Relaxed structures from a DFT study of Cl on O's site in amorphous In-Ga-Zn oxide (In:Ga:Zn = 2:1:2)

They can include metastable forms and reference structures, such as a clean host or a free molecule. Learned potentials proposed many of the starting structures, and made any amorphous part.

A periodic cell (ClGa14In28O90Zn28, charge +1), relaxed in r2SCAN:
161
Lattice="12.7584 0 0 0 12.7584 0 0 0 12.7584" pbc="T T T"
O 3.655 1.711 0.074
Zn 4.612 6.869 0.195
O 3.223 8.339 0.161
Zn 4.469 10.086 0.187
Zn 11.191 3.017 0.256
In 0.653 5.698 0.322
In 7.366 12.291 0.381
O 9.157 0.547 0.469
Ga 0.547 11.786 0.474
In 5.725 2.41 0.574
In 8.08 5.303 0.69
O 10.844 8.616 0.749
Zn 10.188 10.612 0.655
O 9.507 3.807 1.133
In 7.329 9.147 1.226
O 6.081 10.946 1.237
O 11.68 11.688 1.387
O 1.637 2.855 1.477
Zn 12.664 8.943 1.528
O 8.235 7.166 1.564
O 1.85 12.571 1.573
O 0.966 7.227 1.745
O 6.99 1.352 1.94
O 4.173 6.409 1.931
O 11.373 1.977 1.98
In 9.016 1.897 2.122
O 12.34 4.873 2.063
O 3.651 10.128 2.1
O 4.632 3.221 2.164
In 3.145 1.608 2.253
In 2.839 8.096 2.257
O 9.022 9.97 2.304
Ga 11.361 0.242 2.591
Zn 0.156 3.101 2.636
Zn 10.456 4.491 2.689
In 9.906 8.031 2.673
Ga 2.299 11.232 2.72
Ga 4.813 4.947 2.787
O 0.994 9.974 2.781
O 6.703 5.149 2.957
O 6.256 8.709 3.18
In 5.328 10.778 3.19
O 4.351 0.094 3.254
Zn 12.543 6.579 3.256
Zn 7.187 6.98 3.351
O 9.685 0.259 3.452
O 11.738 8.504 3.474
Zn 6.113 0.976 3.63
Zn 8.684 11.262 3.613
O 10.545 6.09 3.666
O 9.29 3.205 3.847
O 12.519 12.524 3.959
O 6.915 11.922 4.077
O 3.121 8.054 4.29
In 12.303 10.342 4.305
O 2.982 2.043 4.373
Zn 7.516 4.001 4.358
O 3.991 5.023 4.444
O 8.669 7.728 4.443
O 2.421 11.475 4.54
O 12.444 2.789 4.591
O 6.309 2.454 4.933
O 0.678 6.28 4.946
Zn 2.709 6.341 5.04
O 10.278 10.739 5.015
Ga 3.168 0.313 5.054
Ga 0.127 1.055 5.207
Zn 6.071 8.568 5.198
O 4.903 10.179 5.201
In 4.311 3.27 5.449
Ga 9.772 6.363 5.369
Zn 0.23 4.494 5.494
In 2.888 9.671 5.521
Zn 9.869 12.595 5.47
In 10.355 3.004 5.646
O 8.262 5.284 5.644
Zn 9.321 9.16 5.716
O 0.722 9.541 5.885
Zn 12.674 7.635 6.149
O 7.49 9.688 6.114
In 6.327 11.501 6.115
O 4.605 0.105 6.228
O 1.589 0.682 6.211
O 11.291 0.962 6.276
O 11.129 4.866 6.26
O 10.638 7.755 6.355
O 8.149 12.748 6.444
O 1.797 3.986 6.529
Zn 7.275 1.912 6.578
O 5.627 4.26 6.943
O 2.45 6.85 6.934
O 5.652 7.554 6.919
O 8.901 2.759 7.049
In 7.012 5.833 7.208
Zn 1.711 2.229 7.402
O 3.716 2.463 7.528
O 3.115 9.741 7.685
Ga 1.952 5.295 7.799
Ga 4.544 0.835 7.898
O 8.323 7.349 7.93
In 0.908 9.917 7.954
Ga 11.81 0.486 8.077
O 12.699 8.046 8.121
In 7.086 9.041 8.114
O 6.296 1.332 8.213
Zn 11.357 5.119 8.172
In 3.865 7.69 8.199
O 6.149 11.086 8.226
In 8.541 12.078 8.345
Ga 4.645 3.868 8.39
Zn 10.691 8.17 8.407
O 12.32 11.521 8.404
O 0.224 1.809 8.517
O 8.966 10.082 8.558
O 3.517 5.211 8.844
O 10.165 0.63 8.93
Zn 9.462 2.611 8.85
O 0.492 5.168 8.893
O 7.359 5.205 9.216
O 3.781 0.037 9.336
In 4.282 10.728 9.338
O 10.898 3.721 9.445
O 10.453 6.429 9.412
O 5.263 8.78 9.475
Zn 0.589 6.986 9.625
Ga 8.577 6.564 9.695
O 2.573 7.461 9.93
O 1.401 10.13 9.927
In 6.709 1.085 10.21
O 10.989 9.125 10.207
In 12.688 2.887 10.306
O 8.354 2.35 10.447
Cl 4.949 3.11 10.434
O 7.83 8.163 10.449
O 8.07 12.233 10.38
In 12.377 11.025 10.529
Zn 3.323 5.808 10.749
In 9.104 10.043 10.658
Zn 7.522 4.119 10.808
Zn 10.65 5.063 10.921
Ga 6.065 7.908 10.934
O 1.851 2.341 10.952
In 9.809 0.661 11.206
O 5.17 6.332 11.213
In 2.834 0.322 11.276
O 3.752 11.029 11.394
O 8.867 5.585 11.466
In 1.918 8.868 11.471
O 10.6 11.461 11.457
O 11.43 1.807 11.579
O 0.343 7.236 11.559
O 0.842 12.5 11.574
Zn 11.457 8.193 11.781
O 12.162 4.413 11.941
O 6.058 0.735 12.079
O 2.472 4.93 12.27
Ga 2.368 3.099 12.535
O 8.345 10.391 12.546
O 6.723 4.043 12.601
O 5.851 8.561 12.637
O 0.482 9.993 12.621

A periodic cell (ClGa14In28O90Zn28, charge +1), relaxed in HSE06:
161
Lattice="12.7584 0 0 0 12.7584 0 0 0 12.7584" pbc="T T T"
O 3.669 1.708 0.068
Zn 4.615 6.913 0.211
O 3.212 8.369 0.166
Zn 4.459 10.108 0.184
Zn 11.184 3.012 0.259
In 0.647 5.686 0.321
In 7.357 12.299 0.372
O 9.138 0.551 0.469
Ga 0.553 11.775 0.476
In 5.743 2.435 0.579
In 8.118 5.312 0.652
Zn 10.187 10.607 0.651
O 10.839 8.617 0.755
O 9.503 3.809 1.142
In 7.325 9.159 1.219
O 6.088 10.96 1.242
O 11.675 11.708 1.366
O 1.651 2.822 1.487
O 8.232 7.162 1.542
Zn 12.662 8.939 1.539
O 1.855 12.558 1.57
O 0.969 7.222 1.737
O 6.996 1.385 1.95
O 4.164 6.421 1.939
O 11.363 1.976 1.986
In 9.017 1.899 2.124
O 4.622 3.242 2.133
O 12.352 4.863 2.063
O 3.65 10.127 2.112
In 3.172 1.605 2.248
In 2.835 8.096 2.258
O 9.009 9.961 2.293
Ga 11.354 0.239 2.587
Zn 0.166 3.088 2.632
Zn 10.468 4.481 2.695
In 9.9 8.035 2.667
Ga 2.299 11.232 2.724
Ga 4.8 4.955 2.793
O 0.975 9.999 2.783
O 6.674 5.157 2.998
O 4.36 0.093 3.239
O 6.259 8.718 3.175
In 5.327 10.78 3.187
Zn 12.544 6.578 3.257
Zn 7.184 6.985 3.321
O 9.68 0.258 3.447
O 11.729 8.508 3.469
Zn 6.121 0.974 3.633
Zn 8.682 11.26 3.603
O 10.537 6.096 3.651
O 9.293 3.204 3.852
O 12.497 12.514 3.962
O 6.91 11.913 4.083
O 3.08 8.075 4.288
In 12.295 10.337 4.306
O 3.035 2.042 4.369
Zn 7.52 4.014 4.373
O 3.968 5.009 4.442
O 8.668 7.727 4.424
O 2.437 11.485 4.538
O 12.442 2.777 4.591
O 6.318 2.453 4.949
O 0.673 6.282 4.953
Zn 2.71 6.354 5.046
O 10.273 10.731 5.004
Ga 3.183 0.32 5.053
Ga 0.119 1.044 5.2
Zn 6.068 8.585 5.201
O 4.895 10.185 5.193
In 4.339 3.275 5.447
Ga 9.765 6.365 5.352
Zn 0.232 4.489 5.5
In 2.882 9.687 5.52
Zn 9.873 12.585 5.473
In 10.362 3 5.635
O 8.263 5.299 5.669
Zn 9.312 9.151 5.709
O 0.72 9.566 5.888
Zn 12.664 7.651 6.139
O 7.484 9.69 6.12
In 6.323 11.495 6.113
O 4.613 0.101 6.23
O 1.592 0.697 6.184
O 11.129 4.845 6.246
O 11.3 0.948 6.282
O 10.625 7.743 6.35
O 1.781 3.982 6.549
O 8.149 12.723 6.46
Zn 7.288 1.892 6.589
O 5.616 4.289 6.946
O 2.483 6.84 6.947
O 5.644 7.563 6.931
O 8.929 2.725 7.037
In 7.005 5.854 7.217
Zn 1.717 2.22 7.4
O 3.734 2.46 7.511
O 3.103 9.75 7.688
Ga 1.961 5.294 7.801
Ga 4.55 0.831 7.898
O 8.296 7.372 7.949
In 0.91 9.921 7.958
Ga 11.82 0.475 8.08
O 12.7 8.065 8.109
In 7.069 9.055 8.11
O 6.297 1.321 8.228
Zn 11.376 5.098 8.158
In 3.859 7.716 8.206
O 6.121 11.079 8.212
Ga 4.639 3.866 8.383
Zn 10.703 8.142 8.411
O 12.34 11.517 8.418
In 8.539 12.087 8.36
O 0.244 1.778 8.537
O 8.919 10.101 8.589
Zn 9.494 2.59 8.843
O 10.176 0.609 8.932
O 0.491 5.205 8.869
O 3.499 5.176 8.864
O 7.351 5.223 9.215
O 3.748 0.037 9.312
In 4.289 10.744 9.337
O 10.94 3.693 9.431
O 10.437 6.403 9.383
O 5.263 8.791 9.478
Zn 0.601 7 9.611
Ga 8.572 6.57 9.696
O 2.58 7.455 9.934
O 1.366 10.078 9.942
In 6.73 1.121 10.218
O 10.963 9.107 10.211
In 12.684 2.832 10.328
O 8.371 2.365 10.433
Cl 4.958 3.105 10.425
O 8.065 12.265 10.379
O 7.831 8.148 10.483
In 12.38 11.021 10.534
In 9.097 10.026 10.664
Zn 7.528 4.126 10.798
Zn 3.331 5.795 10.756
Zn 10.671 5.044 10.884
Ga 6.06 7.917 10.936
O 1.84 2.324 10.978
In 9.803 0.64 11.213
O 5.159 6.354 11.232
In 2.835 0.325 11.269
O 3.784 11.072 11.379
O 10.597 11.447 11.436
O 8.894 5.574 11.452
In 1.891 8.835 11.483
O 11.407 1.792 11.585
O 0.334 7.222 11.56
O 0.858 12.472 11.572
Zn 11.463 8.203 11.788
O 12.163 4.396 11.944
O 6.09 0.777 12.084
O 2.455 4.917 12.278
O 8.337 10.405 12.538
Ga 2.377 3.089 12.55
O 6.74 4.06 12.602
O 5.849 8.585 12.635
O 0.473 9.983 12.623

A periodic cell (ClGa14In28O90Zn28, charge -1), relaxed in r2SCAN:
161
Lattice="12.7584 0 0 0 12.7584 0 0 0 12.7584" pbc="T T T"
Zn 4.324 6.566 0.077
O 3.273 8.346 0.157
Zn 4.531 9.967 0.155
O 3.769 2.112 0.286
Zn 11.221 3.115 0.314
Ga 0.463 11.807 0.445
In 7.351 12.329 0.384
O 9.161 0.559 0.485
In 1.008 5.21 0.621
In 5.766 2.519 0.688
In 8.107 5.362 0.724
Zn 10.175 10.594 0.673
O 10.899 8.638 0.781
O 9.485 3.825 1.175
In 7.315 9.156 1.235
O 6.063 10.969 1.216
O 11.636 11.678 1.421
Zn 0.024 8.857 1.486
O 1.75 12.657 1.511
O 8.286 7.215 1.58
O 1.573 3.278 1.722
O 1.048 7.124 1.782
O 7.028 1.366 1.964
O 11.364 1.98 2.003
O 4.37 6.501 1.976
In 9.044 1.905 2.139
O 3.635 10.179 2.068
In 3.068 1.963 2.244
O 12.231 4.871 2.163
In 2.911 8.082 2.215
O 9.028 9.966 2.326
O 4.842 3.244 2.482
Ga 11.371 0.25 2.613
Ga 2.276 11.314 2.622
In 9.95 8.052 2.696
O 0.988 10.024 2.732
Zn 0.079 3.109 2.813
Zn 10.389 4.521 2.757
Ga 4.902 5.038 2.871
O 6.803 5.205 2.994
O 4.306 0.205 3.205
O 6.269 8.768 3.173
In 5.289 10.863 3.156
Zn 12.548 6.573 3.251
Zn 7.215 7.046 3.352
O 9.696 0.271 3.483
O 11.784 8.491 3.511
Zn 6.064 1.052 3.615
Zn 8.684 11.298 3.584
O 10.517 6.125 3.712
O 9.299 3.19 3.889
O 6.916 11.966 4.03
O 12.519 12.548 3.989
O 3.123 8.065 4.258
In 12.331 10.36 4.264
O 2.943 2.119 4.407
Zn 7.538 4.006 4.371
O 4.053 5.099 4.526
O 8.679 7.749 4.471
O 2.44 11.512 4.461
O 12.368 2.769 4.719
Ga 3.207 0.352 4.948
O 6.365 2.464 4.975
O 0.646 6.287 4.974
Zn 2.674 6.36 5.006
O 10.311 10.747 4.994
Zn 6.07 8.577 5.165
O 4.92 10.208 5.174
Ga 0.124 1.033 5.282
In 4.367 3.276 5.412
Ga 9.767 6.382 5.412
In 2.891 9.704 5.443
Zn 0.186 4.514 5.542
Zn 9.894 12.581 5.491
In 10.33 2.997 5.705
O 8.284 5.264 5.676
Zn 9.368 9.182 5.683
O 0.751 9.608 5.87
O 4.703 0.179 6.082
O 7.525 9.686 6.073
In 6.385 11.509 6.052
O 1.624 0.664 6.219
Zn 12.694 7.705 6.158
O 11.29 0.929 6.349
O 11.081 4.885 6.28
O 10.655 7.778 6.383
O 8.179 12.744 6.465
Zn 7.266 1.9 6.639
O 1.737 3.935 6.558
O 5.69 7.48 6.816
O 2.412 6.842 6.889
O 5.645 4.187 6.988
O 8.894 2.745 7.122
In 7.023 5.772 7.231
Zn 1.694 2.189 7.463
O 3.697 2.399 7.553
O 3.158 9.643 7.592
Ga 4.525 0.747 7.809
Ga 1.909 5.295 7.756
O 8.358 7.284 7.909
In 1.006 10.016 7.945
In 3.916 7.581 8.112
O 12.707 8.213 8.125
In 7.183 8.983 8.054
Ga 11.794 0.474 8.155
O 6.254 1.254 8.249
Zn 11.298 5.203 8.173
O 6.297 11.048 8.162
Ga 4.582 3.813 8.385
Zn 10.708 8.278 8.431
O 12.264 11.482 8.395
In 8.52 12.047 8.376
O 0.221 1.774 8.614
O 9.039 10.048 8.571
O 3.515 5.23 8.748
O 0.429 5.287 8.805
Zn 9.493 2.646 8.917
O 3.605 12.417 8.902
O 10.141 0.628 8.988
In 4.459 10.535 9.136
O 7.471 5.152 9.224
O 5.4 8.642 9.337
O 10.492 6.518 9.442
O 10.881 3.826 9.484
Zn 0.59 7.067 9.576
Ga 8.621 6.559 9.706
O 2.605 7.52 9.804
O 1.479 10.361 9.949
In 6.721 1.107 10.25
In 12.677 3.044 10.329
O 10.97 9.12 10.298
Cl 5.035 3.182 10.44
O 7.859 8.142 10.444
O 8.028 12.217 10.398
O 8.374 2.348 10.493
In 12.241 10.901 10.515
O 1.926 3.25 10.63
Zn 3.174 5.737 10.634
In 9.048 10.016 10.7
In 2.543 12.294 10.823
Zn 7.602 4.136 10.864
Ga 6.073 7.836 10.937
Zn 10.761 5.216 11.002
O 5.144 6.302 11.098
In 9.851 0.681 11.246
O 3.839 10.631 11.185
In 1.992 8.842 11.414
Ga 2.794 1.975 11.533
O 8.922 5.616 11.501
O 0.424 7.332 11.457
O 10.508 11.451 11.48
O 0.508 12.495 11.504
O 11.409 1.937 11.591
Zn 11.546 8.123 11.849
O 12.204 4.511 12.046
O 6.071 0.832 12.127
O 2.782 5.385 12.419
O 6.747 4.117 12.632
O 5.928 8.565 12.589
O 0.56 10.004 12.613
O 8.326 10.41 12.586

A periodic cell (ClGa14In28O90Zn28, charge -1), relaxed in HSE06:
161
Lattice="12.7584 0 0 0 12.7584 0 0 0 12.7584" pbc="T T T"
Zn 4.294 6.58 0.094
O 3.248 8.366 0.162
Zn 4.512 9.981 0.152
O 3.804 2.108 0.323
Zn 11.204 3.102 0.317
Ga 0.438 11.782 0.416
In 7.34 12.336 0.372
O 9.139 0.562 0.483
In 1.012 5.174 0.635
In 5.794 2.546 0.696
In 8.153 5.371 0.688
Zn 10.163 10.578 0.665
O 10.893 8.629 0.777
O 9.482 3.824 1.191
In 7.302 9.17 1.228
O 6.068 10.99 1.222
O 11.616 11.678 1.399
Zn 0.018 8.845 1.491
O 1.722 12.614 1.47
O 8.283 7.214 1.555
O 1.594 3.267 1.744
O 1.047 7.112 1.782
O 7.039 1.4 1.976
O 11.355 1.963 2.007
O 4.351 6.514 1.993
In 9.048 1.902 2.144
O 3.632 10.188 2.071
O 12.249 4.848 2.184
In 2.897 8.089 2.214
In 3.13 2.03 2.281
O 9.011 9.953 2.313
O 4.872 3.289 2.472
Ga 11.36 0.232 2.606
Ga 2.254 11.309 2.605
In 9.942 8.053 2.682
O 0.975 10.016 2.74
Zn 0.081 3.076 2.807
Zn 10.404 4.506 2.768
Ga 4.914 5.071 2.897
O 6.795 5.229 3.048
In 5.279 10.884 3.148
O 4.321 0.232 3.207
O 6.272 8.782 3.167
Zn 12.549 6.566 3.254
Zn 7.223 7.066 3.328
O 9.69 0.264 3.478
O 11.767 8.489 3.504
Zn 6.085 1.06 3.627
Zn 8.678 11.29 3.572
O 10.506 6.129 3.694
O 9.307 3.185 3.9
O 6.91 11.962 4.035
O 12.498 12.526 3.986
O 3.095 8.09 4.251
In 12.319 10.346 4.26
O 3.004 2.141 4.427
Zn 7.554 4.023 4.394
O 2.457 11.53 4.436
O 4.051 5.099 4.539
O 8.686 7.753 4.455
O 12.373 2.748 4.719
Ga 3.229 0.363 4.938
O 6.375 2.474 4.998
O 0.649 6.284 4.978
Zn 2.68 6.379 5.005
O 10.302 10.738 4.98
Zn 6.063 8.602 5.162
O 4.91 10.224 5.157
Ga 0.113 1.01 5.273
In 4.401 3.297 5.436
Ga 9.768 6.385 5.394
In 2.884 9.73 5.424
Zn 0.198 4.503 5.544
Zn 9.889 12.568 5.495
In 10.345 2.992 5.7
O 8.295 5.28 5.71
Zn 9.359 9.175 5.678
O 0.752 9.628 5.86
In 6.378 11.508 6.047
O 4.706 0.172 6.092
Zn 12.69 7.712 6.142
O 7.516 9.691 6.076
O 1.629 0.672 6.185
O 11.292 0.911 6.347
O 11.094 4.863 6.269
O 10.648 7.767 6.378
O 8.172 12.727 6.479
O 1.734 3.927 6.572
Zn 7.283 1.89 6.654
O 5.688 7.49 6.822
O 2.448 6.83 6.893
O 5.644 4.216 7.008
O 8.928 2.717 7.116
In 7.026 5.799 7.245
Zn 1.701 2.174 7.452
O 3.714 2.397 7.56
O 3.151 9.651 7.574
Ga 4.53 0.741 7.816
Ga 1.931 5.291 7.751
O 8.34 7.318 7.937
In 1.008 10.014 7.933
In 7.164 9.004 8.048
In 3.921 7.603 8.103
O 12.715 8.222 8.099
O 6.26 11.053 8.144
Ga 11.792 0.459 8.151
Zn 11.333 5.167 8.166
O 6.253 1.253 8.268
Ga 4.587 3.811 8.398
Zn 10.727 8.225 8.426
O 12.269 11.471 8.378
In 8.486 12.066 8.396
O 0.233 1.738 8.619
O 8.971 10.083 8.603
O 3.511 5.212 8.765
O 0.448 5.317 8.779
Zn 9.524 2.624 8.918
O 3.597 12.414 8.899
O 10.144 0.605 8.989
In 4.444 10.537 9.128
O 7.459 5.181 9.227
O 5.408 8.657 9.336
O 10.484 6.481 9.419
O 10.935 3.786 9.476
Zn 0.617 7.082 9.548
Ga 8.623 6.566 9.716
O 2.627 7.541 9.793
O 1.457 10.339 9.938
In 6.724 1.147 10.263
O 10.947 9.114 10.271
In 12.678 2.959 10.363
O 8.011 12.258 10.405
O 8.38 2.365 10.478
Cl 5.024 3.182 10.453
O 7.865 8.122 10.494
In 12.223 10.89 10.479
Zn 3.195 5.77 10.638
O 1.893 3.182 10.72
In 9.037 9.998 10.703
In 2.533 12.282 10.817
Zn 7.604 4.145 10.855
Ga 6.068 7.854 10.945
Zn 10.793 5.185 10.969
O 5.14 6.328 11.124
O 3.823 10.628 11.165
In 9.833 0.652 11.251
O 0.419 7.356 11.419
In 1.98 8.841 11.41
O 8.957 5.597 11.49
O 10.497 11.43 11.455
O 0.49 12.459 11.472
Ga 2.797 1.924 11.6
O 11.373 1.91 11.601
Zn 11.559 8.159 11.837
O 6.092 0.867 12.135
O 12.206 4.485 12.066
O 2.754 5.412 12.414
O 6.769 4.138 12.638
O 5.919 8.604 12.584
O 0.533 9.981 12.6
O 8.312 10.421 12.575
